Relaxed structures: Fm-3m Ag(100) on Fm-3m PbS(100)

2 cells of Ag(100) on 1 of PbS(100), with [010] along [011]; the film is strained by +3.0% and +3.0% in the plane and −4.1% along its normal. The learned potential PET-MAD placed the film on the substrate, for up to three pairs of terminations. DFT then relaxed up to 6 Å on each side of the interface, with the rest of the substrate held and the rest of the film rigid, and the same atoms of each slab alone.

The interface (Ag12Pb8S8), relaxed in r2SCAN+rVV10:
28
Lattice="4.2033 0 0 0 4.2033 0 0 0 48" pbc="T T F"
S 0.006 0.008 7.421
Pb 2.106 2.104 7.374
S 2.107 2.099 10.152
Pb 0.003 4.201 10.195
S 0 0 13.304
Pb 2.102 2.102 13.304
Pb 0 0 16.277
S 2.102 2.102 16.277
S 0 0 19.249
Pb 2.102 2.102 19.249
Pb 0 0 22.221
S 2.102 2.102 22.221
Pb 2.097 2.103 25.231
S 0.002 4.2 25.264
S 2.111 2.094 28.091
Pb 4.17 0.016 28.152
Ag 2.175 2.065 30.777
Ag 0.075 4.167 31.007
Ag 0.073 2.066 32.842
Ag 2.176 4.168 32.842
Ag 2.175 2.066 34.775
Ag 0.075 4.168 34.782
Ag 0.074 2.066 36.742
Ag 2.176 4.168 36.742
Ag 2.172 2.065 38.708
Ag 0.071 4.167 38.708
Ag 0.069 2.067 40.623
Ag 2.171 4.168 40.623

The strained slab of Fm-3m Ag(100) alone (Ag12), relaxed in r2SCAN+rVV10:
12
Lattice="4.2033 0 0 0 4.2033 0 0 0 23.04" pbc="T T F"
Ag 2.174 2.068 6.672
Ag 0.073 4.17 6.672
Ag 0.073 2.068 8.594
Ag 2.175 4.169 8.594
Ag 2.176 2.067 10.524
Ag 0.074 4.169 10.524
Ag 0.075 2.067 12.495
Ag 2.176 4.169 12.495
Ag 2.173 2.066 14.462
Ag 0.071 4.168 14.462
Ag 0.07 2.068 16.377
Ag 2.172 4.169 16.377
